Relaxed surfaces of Sc9B12F2Mg3 (P31m)

Miller indices refer to the conventional cell with roughly a = 5.5 Å, c = 12.9 Å. A slab's termination, or an adsorbate's site, needn't be the most stable one. Unless it was free, the lattice is the bulk crystal's, which may come from another functional.

A (0001) slab (12 B, 2 F, 3 Mg and 9 Sc atoms, net moment 0.7 μB), relaxed in r2SCAN with the first 15 atoms held:
26
Lattice="5.484 0 0 -2.742 4.7493 0 0 0 25.8503" pbc="T T F"
B 0 0 11.881
B 3.656 0 11.881
B 0.914 1.583 11.881
B 2.742 1.583 11.875
B -1.828 3.166 11.881
B 0 3.166 11.875
Sc 1.826 0 13.652
Sc -0.913 1.581 13.652
Sc 1.829 3.168 13.652
B 0 0 15.428
B 2.742 1.583 15.391
B 0 3.166 15.391
B 3.65 0 15.469
B 0.917 1.588 15.469
B -1.825 3.161 15.469
Mg 0 0 7.422
Mg 2.742 1.583 7.425
Mg 0 3.166 7.425
Sc 1.826 0 10.184
Sc -0.913 1.581 10.184
Sc 1.829 3.168 10.184
Sc 1.886 0 17.121
Sc -0.943 1.633 17.121
Sc 1.799 3.116 17.121
F 2.742 1.583 18.353
F 0 3.166 18.353

A (10-10) slab (36 B, 6 F, 9 Mg and 27 Sc atoms), relaxed in r2SCAN:
78
Lattice="5.484 0 0 0 12.877 0 0 0 27.5826" pbc="T T F"
Sc 1.733 3.257 7.347
Sc 1.86 9.673 7.275
Sc 1.831 0.019 7.388
F 0.283 4.815 7.44
Mg 5.377 6.759 7.384
B 3.734 1.796 7.626
B 5.387 1.759 7.618
B 3.757 11.1 7.619
B 5.415 11.102 7.619
Mg 2.667 6.74 8.888
Sc 4.559 3.533 8.978
Sc 4.592 9.384 9.031
Sc 4.567 0.007 9.057
B 0.915 1.81 9.078
B 2.724 1.791 9.058
B 0.943 11.107 9.056
B 2.739 11.112 9.059
Sc 1.831 0.003 10.631
B 0 1.747 10.64
B 3.657 1.837 10.642
Sc 1.826 3.459 10.633
F 0.001 4.754 10.594
Mg 5.449 6.78 10.618
Sc 1.836 9.398 10.586
B 0.009 11.078 10.644
B 3.661 11.095 10.638
Sc 4.571 0.003 12.2
B 2.739 1.75 12.218
B 0.916 1.827 12.213
Sc 4.56 3.456 12.183
F 2.72 4.762 12.205
Mg 2.713 6.789 12.157
Sc 4.576 9.405 12.188
B 0.923 11.101 12.218
B 2.744 11.087 12.216
Sc 1.83 0.003 13.791
B 3.655 1.827 13.791
B 5.478 1.784 13.791
Sc 1.834 3.451 13.791
Mg 5.436 6.691 13.791
Sc 1.839 9.425 13.791
B 0.003 11.092 13.791
B 3.667 11.099 13.791
Sc 4.571 0.003 15.382
B 2.739 1.75 15.365
B 0.916 1.827 15.369
Sc 4.56 3.456 15.399
F 2.72 4.762 15.378
Mg 2.713 6.789 15.425
Sc 4.576 9.405 15.394
B 0.923 11.101 15.365
B 2.744 11.087 15.367
B 0 1.747 16.943
B 3.657 1.837 16.941
Sc 1.826 3.459 16.95
B 0.009 11.078 16.939
B 3.661 11.095 16.944
Sc 1.831 0.003 16.952
F 0.001 4.754 16.988
Mg 5.449 6.78 16.964
Sc 1.836 9.398 16.996
Sc 4.567 0.007 18.526
B 0.915 1.81 18.505
B 2.724 1.791 18.525
B 0.943 11.107 18.527
B 2.739 11.112 18.523
Sc 4.559 3.533 18.605
Sc 4.592 9.384 18.551
Mg 2.667 6.74 18.694
B 3.734 1.796 19.957
B 5.387 1.759 19.964
B 3.757 11.1 19.964
B 5.415 11.102 19.964
F 0.283 4.815 20.143
Sc 1.831 0.019 20.195
Sc 1.733 3.257 20.235
Mg 5.377 6.759 20.198
Sc 1.86 9.673 20.308

A (2-1-12) slab (60 B, 10 F, 15 Mg and 45 Sc atoms, net moment 1.7 μB), relaxed in r2SCAN with the first 41 atoms held:
130
Lattice="9.4986 0 0 0 13.9961 0 0 0 27.3412" pbc="T T F"
Mg 4.749 5.074 12.086
Mg 1.583 5.17 12.127
Mg 7.915 5.17 12.127
B 1.583 9.867 12.14
B 4.749 9.867 12.14
B 7.916 9.867 12.14
Sc 0 7.961 12.323
Sc 3.165 7.961 12.322
Sc 6.333 7.961 12.322
Sc 1.592 1.383 12.496
Sc 4.749 1.377 12.51
Sc 7.907 1.383 12.496
B 0 13.488 12.689
B 3.166 13.454 12.675
B 6.332 13.454 12.675
B 1.588 13.167 13.549
B 4.749 13.171 13.541
B 7.911 13.167 13.549
Sc 0 11.139 13.673
Sc 3.168 11.138 13.676
Sc 6.33 11.138 13.676
B 1.583 9.145 13.82
B 7.915 9.145 13.82
B 4.749 9.151 13.822
F 3.166 2.227 13.854
F 6.332 2.227 13.854
Mg 0 4 14.609
Mg 3.166 4.095 14.649
Mg 6.332 4.095 14.649
B 0 8.792 14.663
B 3.166 8.792 14.663
B 6.332 8.792 14.663
Sc 1.584 6.887 14.844
Sc 4.749 6.886 14.846
Sc 7.915 6.887 14.844
Sc 0 0.303 15.032
Sc 3.157 0.309 15.018
Sc 6.341 0.309 15.018
B 1.583 12.38 15.197
B 4.749 12.414 15.212
B 7.915 12.38 15.197
F 3.157 4.004 5.906
F 6.342 4.004 5.906
Sc 4.749 3.158 7.001
Sc 1.714 3.156 7.062
Sc 7.785 3.156 7.062
B 0 1.743 7.851
B 3.178 1.689 7.922
B 6.321 1.689 7.922
B 1.584 1.323 8.595
B 4.749 1.309 8.598
B 7.915 1.323 8.595
Sc 0 13.288 8.585
Sc 3.165 13.294 8.605
Sc 6.333 13.294 8.605
B 1.582 11.48 9.018
B 4.749 11.485 9.027
B 7.917 11.48 9.018
Mg 0 6.104 9.439
Mg 3.176 6.071 9.466
Mg 6.323 6.071 9.466
B 0 11.039 9.645
Sc 1.583 9.158 9.738
Sc 4.749 9.154 9.738
Sc 7.915 9.158 9.738
B 3.166 11.045 9.654
B 6.333 11.045 9.654
Sc 0 2.524 10.026
Sc 3.169 2.57 10.06
Sc 6.33 2.57 10.06
B 1.576 0.561 10.183
B 4.749 0.609 10.217
B 7.922 0.561 10.183
B 0 0.257 11.033
B 3.16 0.257 11.04
B 6.339 0.257 11.04
Sc 1.582 12.255 11.215
Sc 4.749 12.256 11.213
Sc 7.917 12.255 11.215
B 0 10.215 11.317
B 3.165 10.207 11.312
B 6.333 10.207 11.312
F 1.557 3.272 11.454
F 7.942 3.272 11.454
Sc 1.577 10.044 16.14
Sc 4.749 10.04 16.136
Sc 7.922 10.044 16.14
B 0 12.121 16.068
B 3.164 12.109 16.062
B 6.334 12.109 16.062
B 0 8.075 16.326
B 3.165 8.073 16.323
B 6.333 8.073 16.323
F 1.593 1.067 16.453
F 7.906 1.067 16.453
Mg 4.749 2.957 17.12
Mg 1.575 2.984 17.196
Mg 7.924 2.984 17.196
B 1.583 7.71 17.151
B 4.749 7.713 17.154
B 7.915 7.71 17.151
Sc 0 5.777 17.29
Sc 3.167 5.773 17.283
Sc 6.332 5.773 17.283
B 3.167 11.226 17.703
B 6.332 11.226 17.703
B 0 11.276 17.729
Sc 4.749 13.135 17.691
Sc 1.638 13.156 17.656
Sc 7.86 13.156 17.656
B 1.586 10.797 18.342
B 4.749 10.793 18.336
B 7.913 10.797 18.342
F 3.193 0.216 18.83
F 6.305 0.216 18.83
B 1.585 6.968 18.777
B 4.749 6.964 18.78
B 7.914 6.968 18.777
Sc 0 9.003 18.763
Sc 3.167 8.99 18.754
Sc 6.332 8.99 18.754
B 3.173 6.542 19.467
B 6.325 6.542 19.467
B 0 6.57 19.472
Mg 3.144 2.054 19.715
Mg 6.355 2.054 19.715
Mg 0 2.224 19.81
Sc 4.749 4.964 20.085
Sc 1.572 5.048 20.174
Sc 7.927 5.048 20.174

A (11-22) slab (60 B, 10 F, 15 Mg and 45 Sc atoms, net moment 1.4 μB), relaxed in r2SCAN with the first 46 atoms held:
130
Lattice="9.4986 0 0 0 13.9961 0 0 0 27.6643" pbc="T T F"
Mg 0 8.297 11.891
Mg 3.166 8.393 11.85
Mg 6.332 8.393 11.85
B 0 3.11 12.107
B 3.161 3.113 12.115
B 6.337 3.113 12.115
Sc 1.592 4.961 12.313
Sc 4.749 4.967 12.327
Sc 7.907 4.961 12.313
Sc 0 11.543 12.497
Sc 3.165 11.542 12.496
Sc 6.333 11.542 12.496
F 3.166 6.525 12.646
F 6.332 6.525 12.646
B 1.583 13.442 12.68
B 4.749 13.448 12.678
B 7.915 13.442 12.68
B 0 13.806 13.519
B 3.166 13.806 13.519
B 6.332 13.806 13.519
Sc 1.581 1.798 13.667
Sc 4.749 1.797 13.663
Sc 7.917 1.798 13.667
B 0 3.79 13.811
B 3.166 3.756 13.825
B 6.332 3.756 13.825
Mg 4.749 9.372 14.414
Mg 1.583 9.467 14.373
Mg 7.915 9.467 14.373
B 1.588 4.187 14.638
B 4.749 4.184 14.63
B 7.911 4.187 14.638
Sc 3.157 6.035 14.836
Sc 6.341 6.035 14.836
Sc 0 6.041 14.85
Sc 1.584 12.616 15.018
Sc 4.749 12.617 15.02
Sc 7.915 12.616 15.018
B 0 0.526 15.2
B 3.166 0.521 15.203
B 6.332 0.521 15.203
F 1.583 7.599 15.169
F 7.915 7.599 15.169
B 1.583 0.884 16.041
B 4.749 0.884 16.042
B 7.916 0.884 16.041
Sc 0 9.73 7.195
Sc 3.161 9.749 7.176
Sc 6.337 9.749 7.176
B 4.749 11.266 7.84
B 1.582 11.254 7.853
B 7.917 11.254 7.853
B 0 11.655 8.563
B 3.17 11.668 8.551
B 6.329 11.668 8.551
Sc 1.582 13.679 8.583
Sc 4.749 13.687 8.584
Sc 7.917 13.679 8.583
F 1.547 5.148 8.935
F 7.952 5.148 8.935
B 0 1.496 9.003
B 3.165 1.499 9.003
B 6.333 1.499 9.003
Mg 1.631 7.225 9.037
Mg 7.867 7.225 9.037
Mg 4.749 7.252 9.166
B 1.581 1.912 9.647
B 4.749 1.946 9.63
B 7.918 1.912 9.647
Sc 0 3.8 9.703
Sc 3.127 3.81 9.696
Sc 6.372 3.81 9.696
Sc 1.591 10.429 10.027
Sc 4.749 10.45 10.036
Sc 7.907 10.429 10.027
B 0 12.379 10.187
B 3.165 12.372 10.189
B 6.333 12.372 10.189
B 1.582 12.735 11.011
B 4.749 12.739 11.014
B 7.917 12.735 11.011
Sc 0 0.695 11.201
Sc 3.166 0.708 11.197
Sc 6.332 0.708 11.197
B 1.581 2.736 11.295
B 4.749 2.748 11.288
B 7.918 2.736 11.295
Sc 0 2.907 16.132
Sc 3.169 2.908 16.136
Sc 6.329 2.908 16.136
B 1.583 4.84 16.334
B 7.916 4.84 16.334
B 4.749 4.874 16.314
Mg 3.155 10.602 16.994
Mg 6.344 10.602 16.994
B 0 5.259 17.123
B 3.165 5.267 17.132
B 6.334 5.267 17.132
Mg 0 10.546 17.055
Sc 1.599 7.162 17.3
Sc 4.749 7.174 17.3
Sc 7.899 7.162 17.3
Sc 0 13.791 17.642
Sc 3.167 13.798 17.638
Sc 6.332 13.798 17.638
B 1.582 1.687 17.703
B 4.749 1.699 17.694
B 7.917 1.687 17.703
F 3.181 8.713 17.849
F 6.318 8.713 17.849
B 0 2.128 18.324
B 3.166 2.13 18.324
B 6.333 2.13 18.324
Sc 1.584 3.948 18.744
Sc 7.915 3.948 18.744
Sc 4.749 3.952 18.746
B 3.173 5.927 18.802
B 6.326 5.927 18.802
B 0 5.968 18.77
B 1.591 6.381 19.467
B 4.749 6.405 19.467
B 7.907 6.381 19.467
Mg 4.749 11.536 19.564
Mg 1.59 11.272 19.657
Mg 7.909 11.272 19.657
Sc 3.107 8.005 19.987
Sc 6.392 8.005 19.987
Sc 0 7.965 20.06
F 1.558 9.438 20.614
F 7.941 9.438 20.614

A (10-11) slab (36 B, 6 F, 9 Mg and 27 Sc atoms, net moment 0.8 μB), relaxed in r2SCAN with the first 26 atoms held:
78
Lattice="5.484 0 0 2.742 13.7249 0 0 0 27.9744" pbc="T T F"
Sc 4.571 11.542 11.906
Sc 1.828 7.753 12.197
B 2.742 13.172 12.509
B 6.401 13.244 12.541
Mg 2.742 4.627 12.732
B 3.656 9.331 12.78
B 5.484 9.325 12.778
Sc 1.823 1.04 13.106
Sc 7.313 10.993 13.395
F 5.484 2.271 13.551
Sc 4.571 7.205 13.683
B 5.484 12.625 13.995
B 3.659 12.7 14.017
Mg 5.484 4.176 14.253
B 2.742 8.784 14.265
B 6.398 8.783 14.265
Sc 4.565 0.499 14.575
Sc 4.568 10.445 14.878
F 2.742 1.723 15.036
Sc 1.828 6.657 15.169
B 2.742 12.112 15.493
B 6.392 12.151 15.507
Mg 2.742 3.628 15.739
B 5.484 8.23 15.748
B 3.656 8.236 15.751
Sc 4.58 13.673 16.069
Sc 7.309 13.166 7.497
Sc 4.618 9.857 7.667
Mg 5.284 6.664 8.128
B 0.984 1.021 8.185
B 2.666 0.972 8.157
Sc 4.484 2.536 8.447
B 2.693 11.07 8.474
B 6.464 11.08 8.482
Sc 4.567 12.622 8.977
F 2.897 3.874 9.144
Sc 1.825 8.918 9.174
B 5.475 0.528 9.55
B 3.671 0.592 9.59
Mg 2.653 5.805 9.581
B 3.65 10.449 9.836
B 5.495 10.456 9.846
Sc 1.827 2.178 10.056
F 5.432 3.369 10.332
Sc 7.308 12.117 10.484
Sc 4.569 8.304 10.624
B 2.741 0.05 11.068
B 0.914 0.086 11.074
Mg 5.406 5.266 11.157
B 2.745 9.847 11.296
B 6.395 9.864 11.304
Sc 4.593 1.631 11.597
Sc 7.315 9.9 16.377
Sc 4.578 6.064 16.661
B 5.478 11.541 16.948
B 3.669 11.608 16.969
B 2.756 7.685 17.227
B 6.412 7.698 17.236
Mg 5.422 2.938 17.422
Sc 7.28 13.167 17.549
F 2.762 0.677 17.887
Sc 4.588 9.329 17.853
Sc 1.862 5.442 18.052
B 2.742 11.067 18.431
B 6.41 11.076 18.439
B 3.704 7.091 18.661
B 5.485 7.087 18.656
Mg 2.66 2.465 18.961
Sc 4.568 12.705 19.091
Sc 1.846 8.841 19.45
B 3.759 10.547 19.762
B 5.397 10.6 19.796
B 2.639 6.595 19.902
B 6.565 6.608 19.892
Sc 4.622 5.319 19.954
Mg 5.295 1.42 20.127
Sc 7.419 11.86 20.536
F 3.305 13.459 20.92

A (11-23) slab (60 B, 10 F, 15 Mg and 45 Sc atoms, net moment 0.4 μB), relaxed in r2SCAN with the first 43 atoms held:
130
Lattice="9.4986 0 0 -4.7493 15.2802 0 0 0 25.2945" pbc="T T F"
Sc 0 3.895 10.815
Sc 3.157 3.887 10.802
Sc 6.341 3.887 10.802
B 1.588 2.032 10.912
B 4.749 2.027 10.905
B 7.911 2.032 10.912
F -1.583 5.484 10.873
F 1.583 5.484 10.873
Mg 0 8.584 12.146
Mg 3.166 8.671 12.09
Mg 6.332 8.671 12.09
B -1.583 13.789 12.075
B 1.583 13.789 12.075
B 4.749 13.794 12.072
Sc -3.165 11.884 12.207
Sc 0 11.885 12.208
Sc 3.165 11.884 12.207
B 1.583 2.948 12.493
B 7.915 2.948 12.493
B 4.749 2.979 12.473
Sc 0 0.99 12.657
Sc 3.168 0.991 12.659
Sc 6.33 0.991 12.659
B -3.166 14.286 12.842
B 0 14.286 12.842
B 3.166 14.286 12.842
Sc -1.592 5.363 13.113
Sc 1.592 5.363 13.113
Sc 4.749 5.371 13.126
B 0 3.503 13.216
B 3.161 3.508 13.223
B 6.337 3.508 13.223
F 3.166 6.96 13.183
F 6.332 6.96 13.183
Mg -1.583 10.148 14.401
Mg 1.583 10.148 14.401
B -3.166 15.265 14.386
B 0 15.27 14.382
B 3.166 15.265 14.386
Mg 4.749 10.06 14.457
Sc -1.584 13.36 14.517
Sc 1.584 13.36 14.517
Sc 4.749 13.361 14.519
F 3.201 3.306 7.217
F 6.297 3.306 7.217
Sc 0 9.087 7.305
Sc 3.171 9.096 7.283
Sc 6.328 9.096 7.283
Mg 3.116 5.324 7.529
Mg 6.382 5.324 7.529
Mg 0 5.506 7.497
B -1.584 10.724 7.697
B 1.584 10.724 7.697
B 4.749 10.74 7.682
Sc -1.584 13.294 8.004
Sc 1.584 13.294 8.004
Sc 4.749 13.299 8.002
B -3.165 15.163 8.111
B 0 15.151 8.117
B 3.165 15.163 8.111
B -3.169 11.277 8.294
B 0 11.266 8.31
B 3.169 11.277 8.294
Sc 1.637 2.291 8.389
Sc 4.749 2.274 8.377
Sc 7.862 2.291 8.389
B 0 0.445 8.647
B 3.17 0.4 8.678
B 6.329 0.4 8.678
Mg 4.749 6.961 9.619
Mg -1.621 7.161 9.605
Mg 1.621 7.161 9.605
B -3.171 12.286 9.792
B 0 12.29 9.792
B 3.171 12.286 9.792
Sc 4.749 10.334 9.974
Sc -1.586 10.372 9.992
Sc 1.586 10.372 9.992
B 0 1.533 10.151
B 3.172 1.52 10.16
B 6.327 1.52 10.16
Sc -3.169 14.775 10.405
Sc 0 14.765 10.41
Sc 3.169 14.775 10.405
B -1.585 12.795 10.545
B 1.585 12.795 10.545
B 4.749 12.795 10.541
B 3.167 4.433 14.789
B 6.331 4.433 14.789
B 0 4.463 14.766
Sc 1.579 2.499 14.908
Sc 4.749 2.496 14.905
Sc 7.92 2.499 14.908
B 0 0.478 15.131
B 3.167 0.48 15.13
B 6.331 0.48 15.13
Sc 0 6.891 15.336
Sc 3.156 6.876 15.344
Sc 6.343 6.876 15.344
B 1.585 4.988 15.507
B 4.749 4.976 15.501
B 7.913 4.988 15.507
F -1.583 8.481 15.594
F 1.583 8.481 15.594
B 0 1.555 16.647
B 3.165 1.553 16.65
B 6.333 1.553 16.65
Mg 0 11.653 16.803
Sc -3.162 14.972 16.819
Sc 0 14.983 16.822
Sc 3.162 14.972 16.819
Mg -3.13 11.49 16.875
Mg 3.13 11.49 16.875
B -1.577 5.934 17.045
B 1.577 5.934 17.045
B 4.749 5.969 17.004
B 1.584 2.082 17.199
B 4.749 2.09 17.198
B 7.915 2.082 17.199
Sc 0 3.964 17.312
Sc 3.165 3.96 17.312
Sc 6.334 3.96 17.312
B 0 6.527 17.604
B 3.159 6.507 17.615
B 6.34 6.507 17.615
Sc -1.642 8.218 17.809
Sc 1.642 8.218 17.809
Sc 4.749 8.197 17.868
F 3.208 9.777 18.076
F 6.291 9.777 18.076

A (20-21) slab (60 B, 10 F, 15 Mg and 45 Sc atoms, net moment 0.5 μB), relaxed in r2SCAN with the first 46 atoms held:
130
Lattice="5.484 0 0 2.742 26.1882 0 0 0 26.4198" pbc="T T F"
Sc 1.823 2.24 11.194
Sc 4.568 11.81 11.34
F 5.484 3.529 11.423
Sc 7.312 21.364 11.492
B 2.742 13.556 11.662
B 6.392 13.597 11.67
Mg 5.484 5.526 11.791
B 3.656 23.018 11.797
B 5.484 23.012 11.796
Sc 4.58 15.193 11.964
Sc 7.313 24.76 12.121
Sc 1.828 8.126 12.272
B 2.742 0.282 12.434
B 0.917 0.36 12.443
B 3.656 9.781 12.576
B 5.484 9.775 12.575
Mg 2.742 18.374 12.551
Sc 4.565 1.957 12.734
Sc 1.829 11.523 12.895
F 2.742 3.242 12.98
Sc 4.571 21.077 13.049
B 5.484 13.233 13.212
B 3.659 13.309 13.231
Mg 2.742 5.239 13.348
B 2.742 22.732 13.354
B 6.398 22.731 13.354
Sc 1.823 14.904 13.53
Sc 4.568 24.473 13.675
Sc 4.57 7.84 13.827
F 5.484 16.192 13.758
B 5.484 0.032 13.998
B 3.65 0.072 14.005
B 2.742 9.488 14.132
B 6.398 9.494 14.133
Mg 5.484 18.189 14.126
Sc 1.838 1.668 14.299
Sc 4.571 11.235 14.456
Sc 7.312 20.79 14.607
B 2.742 12.946 14.769
B 6.401 13.024 14.779
Mg 5.484 4.849 14.886
B 3.656 22.444 14.911
B 5.484 22.438 14.91
Sc 4.565 14.62 15.069
Sc 7.313 24.187 15.23
F 2.742 15.905 15.315
Sc 4.619 9.325 7.49
Sc 4.563 25.622 7.505
Mg 5.446 19.564 7.753
B 3.726 1.107 7.911
B 5.396 1.066 7.892
Sc 1.721 2.622 7.909
B 2.684 10.609 8.056
B 6.501 10.611 8.052
Sc 4.564 12.413 8.144
F 5.774 4.167 8.243
Sc 7.336 22.312 8.203
Mg 5.298 6.087 8.586
B 2.655 14.104 8.703
B 6.477 14.146 8.724
Sc 4.489 15.652 8.715
B 3.718 23.716 8.817
B 5.437 23.72 8.815
Sc 7.305 25.316 9.034
Sc 1.836 8.668 9.152
F 2.95 17.104 9.234
Mg 2.659 19.112 9.234
B 2.735 0.902 9.349
B 0.91 0.921 9.373
B 3.68 10.343 9.485
B 5.484 10.349 9.489
Sc 4.571 2.608 9.558
Sc 1.828 12.105 9.795
Sc 4.576 21.703 9.867
B 5.465 13.792 10.102
B 3.672 13.852 10.128
Mg 2.703 5.676 10.158
B 2.749 23.3 10.254
B 6.395 23.321 10.257
Sc 1.829 15.568 10.375
F 5.404 16.724 10.479
Sc 4.566 25.086 10.609
Sc 4.583 8.391 10.66
B 5.475 0.573 10.899
B 3.665 0.66 10.914
Mg 5.428 18.751 10.935
B 2.752 10.049 11.032
B 6.402 10.056 11.031
Sc 1.837 7.517 15.385
B 5.48 25.909 15.534
B 3.652 25.982 15.542
B 3.67 9.207 15.685
B 5.491 9.199 15.68
Mg 2.677 17.953 15.738
Sc 4.537 1.404 15.829
Sc 1.829 10.911 16.02
F 2.797 2.689 16.211
Sc 4.585 20.46 16.162
B 3.659 12.737 16.305
B 5.475 12.71 16.317
B 2.736 22.157 16.46
B 6.423 22.177 16.468
Mg 2.604 4.712 16.639
Sc 1.821 14.402 16.7
Sc 4.577 23.914 16.786
Sc 4.629 7.085 16.882
B 2.728 25.655 17.075
B 6.399 25.703 17.084
B 0.95 8.833 17.187
B 2.747 8.832 17.18
Mg 5.445 17.48 17.306
Sc 1.775 1.142 17.409
Sc 4.58 10.696 17.679
B 2.646 12.412 17.72
B 6.485 12.448 17.726
B 3.76 21.898 17.866
B 5.413 21.895 17.87
Sc 7.349 20.406 17.974
Mg 5.407 4.293 18.183
Sc 4.492 13.833 18.261
Sc 7.311 23.615 18.425
B 3.818 8.572 18.483
B 5.371 8.571 18.502
F 3.054 15.352 18.541
B 3.727 25.378 18.519
F 5.727 2.328 18.614
B 5.399 25.446 18.551
Sc 1.863 7.323 18.74
Mg 2.59 17.237 18.73
Sc 4.648 0.484 19.074

A (11-21) slab (48 B, 8 F, 12 Mg and 36 Sc atoms, net moment 2.7 μB), relaxed in r2SCAN with the first 41 atoms held:
104
Lattice="9.4986 0 0 -4.7493 13.1657 0 0 0 25.1045" pbc="T T F"
B -3.166 12.006 10.872
B 0 12.012 10.871
B 3.166 12.006 10.872
B 0 2.546 11.012
B 3.161 2.547 11.02
B 6.337 2.547 11.02
Sc 1.592 4.323 11.568
Sc 4.749 4.326 11.583
Sc 7.907 4.323 11.568
Mg 0 7.678 11.793
Mg 3.166 7.78 11.772
Mg 6.332 7.78 11.772
B -1.583 12.202 11.765
B 1.583 12.202 11.765
B 4.749 12.202 11.765
F 3.166 5.794 12.195
F 6.332 5.794 12.195
Sc 1.581 0.96 12.291
Sc 4.749 0.959 12.287
Sc 7.917 0.96 12.291
B 0 2.887 12.814
B 3.166 2.851 12.821
B 6.332 2.851 12.821
Sc -3.165 10.747 13.008
Sc 0 10.748 13.01
Sc 3.165 10.747 13.008
B -1.583 12.577 13.554
B 1.583 12.577 13.554
B 4.749 12.583 13.552
B 1.588 3.118 13.702
B 4.749 3.117 13.694
B 7.911 3.118 13.702
Sc 0 4.897 14.265
Sc 3.157 4.894 14.25
Sc 6.341 4.894 14.25
B -3.166 12.773 14.446
B 0 12.773 14.447
B 3.166 12.773 14.446
Mg 4.749 8.249 14.475
Mg -1.583 8.351 14.454
Mg 1.583 8.351 14.454
Sc -3.162 9.944 7.429
Sc 0 9.945 7.427
Sc 3.162 9.944 7.429
B 3.167 1.984 7.842
B 6.332 1.984 7.842
B 0 1.964 7.853
B 1.583 2.021 8.308
B 7.916 2.021 8.308
B 4.749 2.065 8.303
F -1.544 5.338 8.254
F 1.544 5.338 8.254
B -1.582 11.263 8.401
B 1.582 11.263 8.401
B 4.749 11.265 8.397
Mg -1.636 7.288 8.792
Mg 1.636 7.288 8.792
Sc 0 3.973 8.904
Sc 3.132 3.99 8.903
Sc 6.367 3.99 8.903
Mg 4.749 7.184 8.936
B -3.168 11.547 9.152
B 0 11.544 9.156
B 3.168 11.547 9.152
Sc 0 0.331 9.563
Sc 3.166 0.34 9.558
Sc 6.332 0.34 9.558
B 1.58 2.361 10.134
B 4.749 2.364 10.132
B 7.919 2.361 10.134
Sc -1.592 10.096 10.405
Sc 1.592 10.096 10.405
Sc 4.749 10.103 10.416
Sc 0 1.573 14.907
Sc 3.169 1.569 14.911
Sc 6.33 1.569 14.911
F -1.604 6.331 14.973
F 1.604 6.331 14.973
B 1.58 3.413 15.502
B 4.749 3.443 15.487
B 7.919 3.413 15.502
Sc -1.58 11.393 15.807
Sc 1.58 11.393 15.807
Sc 4.749 11.387 15.813
B 1.582 0.061 16.217
B 4.749 0.075 16.208
B 7.917 0.061 16.217
B 0 3.718 16.321
B 3.158 3.699 16.321
B 6.341 3.699 16.321
B 0 0.394 16.923
B 3.165 0.394 16.925
B 6.333 0.394 16.925
Sc -1.62 5.422 16.94
Sc 1.62 5.422 16.94
Sc 4.749 5.373 16.993
Mg 3.156 8.678 17.211
Mg 6.343 8.678 17.211
Mg 0 8.752 17.168
Sc 1.583 2.028 17.586
Sc 4.749 2.028 17.583
Sc 7.915 2.028 17.586
F 3.205 6.679 17.772
F 6.293 6.679 17.772

A (20-23) slab (60 B, 10 F, 15 Mg and 45 Sc atoms, net moment 2 μB), relaxed in r2SCAN with the first 51 atoms held:
130
Lattice="5.484 0 0 2.742 29.4324 0 0 0 25.1624" pbc="T T F"
F 2.742 0.33 10.727
B 2.742 26.395 10.673
B 6.392 26.431 10.693
Sc 4.565 13.514 10.794
Sc 4.57 20.287 10.912
B 0.914 7.425 11.034
B 2.742 7.426 11.034
Mg 5.484 17.115 10.967
Sc 7.313 24.076 11.197
B 5.484 11.263 11.348
B 3.659 11.334 11.382
F 2.742 14.663 11.42
Sc 4.58 27.851 11.479
Sc 1.828 5.187 11.606
Mg 2.742 2.107 11.71
B 2.742 21.753 11.724
B 6.398 21.758 11.727
Sc 4.568 8.975 11.892
B 5.484 25.596 12.041
B 3.659 25.663 12.083
Sc 1.823 12.756 12.164
Sc 1.829 19.52 12.298
B 3.656 6.659 12.419
B 5.484 6.654 12.416
Mg 2.742 16.44 12.403
Sc 4.571 23.308 12.586
B 2.742 10.529 12.751
B 6.392 10.566 12.771
F 5.484 13.897 12.805
Sc 7.307 27.08 12.872
Mg 5.484 1.249 13.045
Sc 4.57 4.421 12.99
B 3.656 20.992 13.112
B 5.484 20.992 13.112
Sc 1.829 8.21 13.275
B 2.742 24.83 13.426
B 6.401 24.901 13.46
F 5.484 28.23 13.497
Sc 4.58 11.985 13.557
Sc 4.57 18.753 13.684
B 0.914 5.893 13.805
B 2.742 5.887 13.802
Mg 5.484 15.673 13.788
Sc 7.31 22.542 13.969
B 5.484 9.731 14.119
B 3.659 9.797 14.161
Sc 4.565 26.323 14.241
Sc 1.829 3.654 14.375
Mg 2.742 0.574 14.48
B 2.742 20.22 14.494
B 6.398 20.226 14.497
Sc 4.623 7.991 7.436
Mg 5.3 4.72 7.452
Sc 1.837 11.324 7.801
B 3.797 23.889 7.856
B 5.341 23.895 7.86
Sc 4.525 14.901 7.988
Sc 4.582 21.759 8.147
B 2.596 27.818 8.181
B 6.521 27.84 8.225
F 2.745 15.956 8.322
Mg 5.473 18.665 8.3
Sc 7.305 25.561 8.346
B 0.98 9.106 8.426
B 2.703 9.087 8.415
Sc 4.466 29.179 8.452
B 3.688 12.879 8.721
B 5.488 12.883 8.708
Mg 2.651 3.765 8.755
Sc 1.831 6.847 8.781
B 2.707 23.286 8.975
B 6.424 23.287 8.98
Sc 4.584 10.569 9.128
Sc 1.867 14.281 9.341
B 5.449 27.134 9.314
Mg 2.731 17.797 9.41
B 3.673 27.175 9.356
F 0.336 1.01 9.522
Sc 7.305 21.052 9.526
B 3.652 8.25 9.667
B 5.5 8.241 9.668
Sc 4.564 24.87 9.864
B 2.751 12.039 9.974
B 6.414 12.094 10.009
Mg 5.445 2.893 10.088
Sc 4.577 6.011 10.14
Sc 7.333 28.771 10.173
B 3.657 22.502 10.36
B 5.479 22.507 10.364
Sc 1.838 9.777 10.565
Sc 4.578 7.408 14.604
B 3.656 24.134 14.814
B 5.481 24.12 14.816
F 2.78 27.471 14.904
Sc 1.817 11.201 15.029
Sc 1.872 17.852 14.983
B 3.663 5.12 15.175
B 5.485 5.123 15.177
Mg 2.756 14.581 15.19
Sc 4.573 21.747 15.31
B 0.914 8.945 15.5
B 2.744 8.949 15.491
Sc 7.334 25.563 15.714
B 3.688 19.42 15.826
B 5.481 19.413 15.812
Sc 4.573 2.919 15.917
Sc 1.832 6.625 16.033
Mg 2.792 29.306 15.977
B 2.71 23.288 16.162
B 6.427 23.325 16.182
Mg 5.476 13.67 16.341
B 2.726 4.337 16.449
Sc 4.555 10.346 16.43
B 0.94 4.348 16.459
B 3.718 8.066 16.727
B 5.443 8.141 16.782
Sc 4.612 17.457 16.798
Sc 7.322 21.061 16.819
F 6.111 11.793 16.909
B 2.627 18.772 16.982
B 6.557 18.784 16.965
Sc 4.481 24.899 17.054
Mg 5.54 28.544 17.175
B 3.796 22.722 17.306
B 5.338 22.761 17.311
Sc 1.839 2.417 17.388
Sc 4.581 5.865 17.371
F 2.887 26.112 17.425
Sc 1.965 9.203 17.718
F 3.195 10.805 18.002
